Relaxed structures: Ni2In with Au on 5 of 16 Ni sites

The cell and atoms relaxed within their starting symmetry. The learned potential PET-MAD chose the sites of any additives.

The crystal (Au5In8Ni11), relaxed in r2SCAN:
{"group": "C2/m", "cell": {"a": 10.777, "b": 8.668, "c": 9.221, "beta": 123.57}, "sites": [["Au", "2a", 0, 0, 0], ["Au", "4h", 0, 0.2532, 0.5], ["Au", "4i", 0.237, 0.5, 0.9905], ["In", "4i", 0.0741, 0.5, 0.3315], ["In", "4i", 0.0836, 0, 0.349], ["In", "8j", 0.1868, 0.2566, 0.1715], ["Ni", "2b", 0, 0.5, 0], ["Ni", "4f", 0.25, 0.25, 0.5], ["Ni", "4i", 0.1672, 0, 0.6685], ["Ni", "4i", 0.1748, 0.5, 0.6614], ["Ni", "8j", 0.0644, 0.2442, 0.8306]]}
